Relaxed crystal structures

Zr4MnCu (P4/mmm), relaxed in r2SCAN:
{"group": "P4/mmm", "cell": {"a": 3.196, "c": 11.707}, "sites": [["Cu", "1a", 0, 0, 0], ["Mn", "1d", 0.5, 0.5, 0.5], ["Zr", "2g", 0, 0, 0.3363], ["Zr", "2h", 0.5, 0.5, 0.1481]]}
